Relaxed structures from a DFT study of these cases:
- interstitial I in CuAl2 (I4/mcm)
- a neutral Al vacancy in CuAl2 (I4/mcm)
- I trapped at a vacancy of Al in CuAl2 (I4/mcm)
- a neutral Cu vacancy in CuAl2 (I4/mcm)
- I trapped at a vacancy of Cu in CuAl2 (I4/mcm)
- I migration by the interstitial mechanism in CuAl2 (I4/mcm); on the way I takes a site of Al and pushes that atom out

They can include metastable forms, forms that only their symmetry keeps from distorting, and reference structures, such as a clean host or a free molecule. Many lattices were held, and may come from another functional. Learned potentials proposed many of the starting structures, and made any amorphous part.

A supercell (64 Al, 32 Cu and 1 I atoms), relaxed in r2SCAN:
97
Lattice="0 -11.996 0 11.996 0 0 -5.998 -5.998 9.5943" pbc="T T T"
Al 9.918 -10.872 0.009
Al 6.949 -9.953 0.001
Al 0.976 -9.867 0.018
Al 5.043 -8.046 0
Al 11.02 -8.028 0.006
Al 7.789 -7.207 0.002
Al 2.066 -7.033 0.007
Al 9.573 -5.422 0.02
Al 4.124 -5.077 0.009
Al 6.967 -3.975 0.006
Al 5.128 -2.024 0.018
Al 7.962 -0.934 0.007
Al 11.327 -3.669 0.127
Al 2.166 -0.834 0.122
Cu 6.011 -11.987 1.202
Cu 0.036 -11.93 1.196
Cu 3.008 -8.984 1.202
Cu 8.982 -8.989 1.236
Cu -0.046 -5.951 1.218
Cu 6.006 -6.015 1.236
Cu 3.065 -2.963 1.197
Cu 9.044 -3.046 1.218
Al 0.925 -2.074 2.315
Al 3.965 -12.94 2.396
Al 2.055 -11.031 2.395
Al 8.024 -11.022 2.413
Al 5.04 -9.955 2.395
Al -0.968 -9.929 2.427
Al 6.92 -8.075 2.445
Al 0.932 -8.04 2.399
Al 3.973 -6.971 2.412
Al 9.947 -6.961 2.441
Al 8.034 -5.049 2.441
Al 5.066 -3.968 2.426
Al 6.955 -2.067 2.399
Al 9.905 -12.905 2.524
Al 2.09 -5.09 2.523
Al -0.962 -3.961 2.67
Cu 0.005 -12.01 3.569
Cu 5.979 -12.028 3.575
Cu 2.966 -9.016 3.575
Cu 8.977 -8.983 3.627
Cu 0.001 -6.021 3.618
Cu 6.012 -6.02 3.627
Cu 2.986 -2.994 3.569
Cu 8.974 -2.998 3.618
Al 2.022 -12.974 4.745
Al 3.906 -11.089 4.688
Al 6.921 -10.005 4.697
Al 4.99 -8.075 4.696
Al 8.114 -6.883 4.717
Al 5.04 -14.056 4.775
Al -0.943 -14.043 4.815
Al 8.028 -12.967 4.778
Al -2.027 -11.056 4.774
Al 0.938 -9.956 4.774
Al -0.941 -8.036 4.803
Al 2.029 -6.968 4.777
Al 3.939 -5.027 4.774
Al 0.953 -3.943 4.815
Al 6.96 -3.941 4.803
Al -2.035 -5.034 4.874
Cu -2.992 -14.983 6.002
Cu 2.994 -14.973 5.959
Cu 0.023 -12.002 5.959
Cu 5.997 -12.014 5.973
Cu -2.937 -9.019 5.986
Cu 2.981 -8.998 5.973
Cu 0.012 -5.991 6.002
Cu 5.977 -5.936 5.987
Al -3.846 -11.196 7.02
Al 3.798 -6.847 7.02
Al 5.032 -15.87 7.149
Al 0.945 -14.051 7.14
Al 4.746 -10.248 7.091
Al -0.874 -9.964 7.149
Al -0.947 -15.942 7.193
Al 6.968 -14.02 7.191
Al -1.959 -13.01 7.172
Al 3.947 -12.986 7.154
Al 2.009 -11.048 7.154
Al 0.975 -8.028 7.191
Al -1.966 -6.913 7.212
Al -3.912 -4.965 7.211
Al 1.985 -4.959 7.172
I 6.846 -8.144 7.298
Cu -2.976 -14.968 8.395
Cu 2.988 -14.982 8.369
Cu 0.015 -12.008 8.369
Cu 5.986 -11.945 8.403
Cu -2.792 -9.003 8.392
Cu 3.05 -9.008 8.403
Cu 0.027 -5.976 8.396
Cu 5.995 -5.792 8.393
Al -1.966 -16.961 9.589
Al -4.353 -10.469 9.57
Al 4.526 -7.353 9.571

A supercell (64 Al, 32 Cu and 1 I atoms), relaxed in r2SCAN:
97
Lattice="0 -11.996 0 11.996 0 0 -5.998 -5.998 9.5943" pbc="T T T"
Al 4.01 -10.984 0.022
Al 0.979 -9.916 0.032
Al 6.942 -9.94 0.007
Al 5.055 -8.052 0.008
Al 11.018 -8.077 0.032
Al 7.986 -7.008 0.019
Al 6.917 -3.977 0.032
Al 5.078 -2.019 0.032
Al 9.842 -5.152 0.124
Al 1.543 -4.54 0.136
Al 10.452 -1.454 0.139
Al 2.154 -0.844 0.122
Cu 0.011 -11.967 1.217
Cu 5.998 -11.977 1.212
Cu 3.017 -8.996 1.212
Cu 8.979 -8.993 1.21
Cu -0.007 -6.029 1.216
Cu 6.001 -6.015 1.21
Cu 3.027 -2.987 1.217
Cu 8.965 -3.006 1.216
Al 3.966 -12.957 2.397
Al 2.037 -11.027 2.397
Al 8.008 -11.005 2.412
Al -0.959 -9.939 2.406
Al 5.055 -9.939 2.398
Al 0.958 -8.055 2.407
Al 6.941 -8.052 2.397
Al 3.989 -6.986 2.413
Al 9.96 -6.964 2.397
Al 8.03 -5.034 2.397
Al 5.055 -3.957 2.406
Al -0.945 -3.943 2.402
Al 0.944 -2.054 2.403
Al 6.939 -2.04 2.407
Al 9.889 -12.886 2.594
Al 2.108 -5.105 2.592
Cu 0 -11.987 3.604
Cu 6 -12.003 3.591
Cu 2.991 -8.994 3.591
Cu 9.004 -8.998 3.59
Cu 0.002 -6.005 3.603
Cu 5.995 -5.99 3.59
Cu 3.007 -2.998 3.604
Cu 8.989 -2.997 3.603
Al 3.885 -11.109 4.591
Al 8.112 -6.882 4.588
Al -0.944 -14.052 4.8
Al 5.04 -14.051 4.788
Al 2.003 -12.991 4.792
Al 8.035 -12.959 4.799
Al -2.037 -11.035 4.798
Al 0.943 -9.954 4.788
Al 6.947 -9.944 4.791
Al -0.943 -8.038 4.788
Al 5.049 -8.047 4.792
Al 2.035 -6.959 4.799
Al -2.003 -5.001 4.79
Al 3.959 -5.035 4.798
Al 0.943 -3.942 4.799
Al 6.956 -3.941 4.788
Cu -2.986 -14.993 5.985
Cu 2.984 -14.998 5.983
Cu -0.004 -12.01 5.983
Cu 6.009 -12.024 5.977
Cu -2.967 -9.009 5.976
Cu 2.97 -8.986 5.977
Cu 0 -5.984 5.985
Cu 5.985 -5.965 5.976
Al 4.455 -10.539 7.045
Al 7.54 -7.455 7.039
Al -3.841 -11.154 7.074
Al 3.839 -6.839 7.074
Al -0.945 -15.939 7.177
Al 5.025 -15.91 7.162
Al 0.944 -14.05 7.177
Al 6.972 -14.076 7.163
Al 3.922 -13.068 7.203
Al -1.983 -13.013 7.169
Al 1.926 -11.072 7.203
Al -0.917 -9.97 7.162
Al 0.918 -8.023 7.163
Al -1.929 -6.92 7.204
Al 1.98 -4.981 7.169
Al -3.922 -4.927 7.204
Cu -2.967 -14.998 8.394
Cu 2.967 -14.991 8.392
Cu 6.002 -12.121 8.395
Cu 0.003 -12.028 8.392
Cu -2.873 -9.001 8.393
Cu 2.873 -8.992 8.396
I 5.997 -8.994 8.397
Cu -0.005 -5.965 8.394
Cu 5.992 -5.87 8.394
Al 3.916 -16.92 9.584
Al -3.915 -13.067 9.584
Al -1.926 -11.077 9.585
Al 1.927 -6.913 9.584

A supercell (63 Al, 32 Cu and 1 I atoms), relaxed in r2SCAN:
96
Lattice="0 -11.996 0 11.996 0 0 -5.998 -5.998 9.5943" pbc="T T T"
Al 9.944 -11.032 -0.001
Al 6.957 -9.956 -0.001
Al 5.059 -8.057 -0.001
Al 11.034 -8.076 0
Al 2.086 -7.008 -0.001
Al 8.014 -6.997 0
Al 6.963 -3.961 0
Al 10.826 -1.828 -0.001
Cu 0.009 -12.006 1.207
Cu 6.007 -11.996 1.203
Cu 3.006 -9.015 1.197
Cu 8.999 -9.005 1.202
Cu -0.044 -6.062 1.22
Cu 6.017 -6.005 1.199
Cu 3.07 -2.962 1.219
Cu 9.009 -3.005 1.208
Al 3.962 -12.928 2.416
Al 2.039 -11.039 2.409
Al 8.036 -11.035 2.399
Al 5.051 -9.952 2.4
Al -0.956 -9.95 2.397
Al 0.954 -8.057 2.408
Al 6.953 -8.05 2.4
Al 4.013 -7.013 2.391
Al 9.928 -6.959 2.417
Al 8.04 -5.035 2.41
Al 5.062 -3.954 2.409
Al 6.951 -2.041 2.396
Al 9.942 -12.938 2.453
Al 2.136 -5.136 2.531
Al -1.008 -3.944 2.517
Al 0.948 -1.991 2.515
Cu -0.008 -11.967 3.621
Cu 6.002 -11.993 3.6
Cu 2.993 -9.005 3.584
Cu 8.995 -9 3.598
Cu 0.003 -5.988 3.598
Cu 6.003 -5.995 3.586
Cu 2.99 -3.002 3.595
Cu 8.966 -2.985 3.621
Al -0.956 -14.036 4.81
Al 5.036 -14.033 4.796
Al 2.054 -12.935 4.829
Al 8.041 -12.949 4.794
Al 3.938 -11.05 4.763
Al -2.042 -11.04 4.794
Al 0.939 -9.935 4.796
Al 6.939 -9.938 4.788
Al -0.961 -8.035 4.796
Al 5.039 -8.039 4.782
Al 2.043 -6.953 4.798
Al 8.051 -6.935 4.763
Al -2.061 -5.051 4.829
Al 3.953 -5.042 4.798
Al 0.942 -3.941 4.804
Al 6.938 -3.937 4.796
Cu -3.001 -15 6.006
Cu 2.996 -14.998 5.992
Cu 0.009 -11.99 6.008
Cu 6.002 -11.986 5.996
Cu -3.009 -9 5.994
Cu 2.971 -8.988 5.971
Cu 0.004 -5.995 5.994
Cu 5.985 -5.965 5.971
Al -3.859 -11.135 7.06
Al 4.99 -9.942 7.076
Al 6.943 -7.987 7.074
Al 3.942 -6.942 7.139
Al -0.946 -15.949 7.192
Al 5.041 -15.947 7.196
Al 6.954 -14.058 7.183
Al 0.956 -14.047 7.192
Al -1.982 -13.01 7.201
Al 3.932 -12.958 7.176
Al 2.043 -11.035 7.183
Al -0.938 -9.951 7.184
Al 0.954 -8.041 7.196
Al -2.038 -6.928 7.175
Al -3.961 -5.039 7.182
Al 2.038 -5.037 7.193
Cu -2.991 -15.013 8.393
Cu 3 -15.004 8.39
Cu 5.961 -12.066 8.373
Cu 0.02 -12.003 8.396
Cu -2.933 -8.952 8.371
Cu 3.01 -9.005 8.385
Cu 0.008 -5.999 8.391
Cu 6.005 -6.009 8.384
Al -1.999 -17.01 9.593
Al -5.035 -15.958 9.592
Al -1.987 -11.082 9.592
Al 3.844 -11.102 9.593
I -5.151 -9.843 9.591
Al -0.92 -8.035 9.593
Al 2.036 -6.944 9.593
Al -3.892 -6.842 9.593

A supercell (64 Al, 31 Cu and 1 I atoms), relaxed in r2SCAN:
96
Lattice="0 -11.996 0 11.996 0 0 -5.998 -5.998 9.5943" pbc="T T T"
Al 6.942 -9.972 0.002
Al 8.045 -6.964 0.003
Al 4.038 -4.963 0.017
Al 6.943 -3.936 0.011
Al 5.052 -2.036 0.009
Cu 0.007 -11.995 1.193
Cu 5.995 -11.993 1.197
Cu 3.08 -9.038 1.18
Cu 8.985 -9.012 1.193
Al -0.039 -5.957 1.2
Cu 6.025 -5.989 1.21
Cu 3.007 -2.98 1.209
Cu 8.957 -2.952 1.199
Al 4.029 -12.999 2.411
Al 9.95 -12.965 2.411
Al 2.118 -11.184 2.404
Al 8.013 -11.06 2.407
Al -1.202 -10.205 2.396
Al 5.082 -9.966 2.401
Al 6.958 -8.04 2.411
Al 4.042 -6.949 2.403
Al 2.14 -4.984 2.436
Al 8.007 -4.972 2.405
Al 5.057 -3.937 2.411
Al -1.018 -3.817 2.432
Al 0.969 -2.031 2.409
Al 6.938 -2.019 2.411
I 0.891 -8.265 2.476
Al 9.781 -6.939 2.456
Cu 0.014 -11.984 3.62
Cu 6.001 -11.986 3.618
Cu 3.109 -9.045 3.63
Cu 9 -9.018 3.623
Cu 6.022 -5.986 3.607
Cu -0.053 -5.883 3.603
Cu 3.007 -2.973 3.61
Cu 8.959 -2.969 3.616
Al -0.972 -14.036 4.808
Al 5.044 -14.024 4.812
Al 2.044 -12.949 4.818
Al 8.018 -12.948 4.812
Al 3.961 -11.074 4.826
Al 6.949 -9.966 4.813
Al 5.075 -8.037 4.818
Al 8.038 -6.965 4.818
Al -2.09 -5.028 4.808
Al 4.018 -4.974 4.795
Al 0.953 -3.921 4.812
Al 6.937 -3.934 4.799
Al -2.054 -11.063 4.868
Al 0.945 -10.021 4.949
Al -1.023 -8.048 4.918
Al 2.143 -6.84 4.931
Cu -3.012 -14.988 6.008
Cu 2.99 -14.986 5.995
Cu -0.004 -12.035 6.033
Cu 6.001 -11.993 6.03
Cu -3.033 -9.011 6.031
Cu 2.986 -8.986 5.997
Cu -0.008 -6.005 5.982
Cu 6 -6 5.989
Al -0.969 -15.961 7.192
Al 5.039 -15.952 7.181
Al 0.93 -14.062 7.204
Al 6.936 -14.052 7.196
Al -2.036 -12.957 7.191
Al 3.949 -12.95 7.193
Al 2.059 -11.054 7.234
Al -3.95 -11.043 7.208
Al -0.95 -9.953 7.217
Al 5.028 -9.951 7.207
Al 6.929 -8.06 7.197
Al 0.933 -8.049 7.194
Al -2.058 -6.945 7.221
Al 3.946 -6.942 7.195
Al -3.951 -5.057 7.167
Al 2.031 -5.04 7.198
Cu -3.005 -15.008 8.396
Cu 2.956 -15.009 8.374
Cu 0.012 -11.998 8.414
Cu 6.002 -12.002 8.445
Cu -2.985 -8.983 8.407
Cu 2.977 -8.965 8.384
Cu -0.007 -6.002 8.381
Cu 5.983 -6.027 8.37
Al -3.772 -12.868 9.439
Al 3.931 -17.066 9.529
Al -5.036 -16.029 9.481
Al 4.983 -14.142 9.467
Al -5.026 -9.838 9.548
Al -2.04 -17.073 9.584
Al -0.928 -14.036 9.585
Al 3.849 -10.972 9.566
Al 5.004 -8.022 9.591
Al -3.961 -6.953 9.587
Al 2.01 -6.948 9.591

A supercell (64 Al, 31 Cu and 1 I atoms), relaxed in r2SCAN:
96
Lattice="0 -11.996 0 11.996 0 0 -5.998 -5.998 9.5943" pbc="T T T"
Al 4.042 -5.055 0
Cu 0.009 -12.003 1.203
Cu 5.996 -11.996 1.196
Cu 3.002 -9.013 1.188
Cu 8.957 -9.041 1.197
Al -0.028 -6.037 1.201
Cu 6.031 -6.009 1.193
Cu 8.992 -2.987 1.2
Cu 3.087 -2.948 1.219
Al 3.963 -12.918 2.414
Al 8.017 -11.051 2.4
Al 2.037 -11.041 2.405
Al -0.998 -9.986 2.395
Al 5.049 -9.958 2.396
Al 0.957 -8.164 2.445
Al 6.945 -8.06 2.396
Al 4.038 -7.031 2.386
Al 9.854 -7.02 2.431
Al 8.046 -5.027 2.396
Al 5.074 -3.951 2.411
Al 6.948 -2.028 2.392
Al 9.938 -12.93 2.458
Al -1.009 -3.856 2.525
Al 0.97 -1.974 2.512
Al 2.226 -5.114 2.564
Cu -0.009 -11.971 3.622
Cu 5.997 -11.992 3.601
Cu 3.009 -9.011 3.583
Cu 8.98 -9.029 3.603
Cu 0.006 -5.992 3.551
Cu 6.013 -5.997 3.58
Cu 3.001 -2.984 3.6
Cu 8.956 -2.982 3.616
Al -0.959 -14.037 4.808
Al 5.034 -14.029 4.799
Al 8.028 -12.953 4.795
Al 2.054 -12.933 4.831
Al -2.047 -11.055 4.803
Al 3.941 -11.049 4.765
Al 0.946 -9.944 4.796
Al 6.933 -9.947 4.797
Al -0.966 -8.048 4.787
Al 5.048 -8.042 4.778
Al 2.046 -6.948 4.782
Al 8.059 -6.943 4.756
Al -2.056 -5.049 4.802
Al 3.965 -5.033 4.8
Al 0.942 -3.938 4.796
Al 6.93 -3.933 4.787
Cu -3.009 -15.007 5.995
Cu 2.99 -14.999 5.989
Cu 0.009 -11.993 6.006
Cu 5.993 -11.99 6.004
Cu -3.009 -9.011 5.994
Cu 2.973 -8.98 5.961
Cu -0.001 -6 5.968
Cu 5.991 -5.964 5.959
Al -3.866 -11.145 7.063
Al 4.985 -9.95 7.079
Al 6.948 -7.981 7.051
Al 3.944 -6.93 7.127
Al -0.953 -15.958 7.175
Al 5.026 -15.961 7.188
Al 0.944 -14.056 7.188
Al 6.939 -14.071 7.175
Al -1.98 -13.016 7.189
Al 3.916 -12.965 7.178
Al 2.044 -11.027 7.175
Al -0.927 -9.954 7.175
Al 0.952 -8.028 7.179
Al -2.04 -6.926 7.158
Al -3.962 -5.042 7.172
Al 2.025 -5.046 7.178
Cu -2.999 -15.021 8.379
Cu 2.963 -15.023 8.376
Cu 5.943 -12.099 8.387
Cu 0.026 -12.007 8.389
Cu 2.997 -8.976 8.368
Cu -2.894 -8.945 8.365
Cu -0.004 -6.004 8.374
Cu 6.01 -6.014 8.373
Al -3.838 -12.996 9.547
Al 3.794 -11.054 9.534
I -5.112 -9.727 9.537
Al -1.987 -16.994 9.584
Al 3.948 -17.03 9.577
Al -5.033 -15.963 9.582
Al 0.936 -15.967 9.577
Al 4.978 -14.171 9.559
Al -0.944 -14.054 9.579
Al 2.019 -13.005 9.587
Al 0.961 -9.958 9.585
Al -0.911 -8.026 9.59
Al 4.798 -7.796 9.59
Al 2.021 -6.932 9.582
Al -3.884 -6.82 9.588
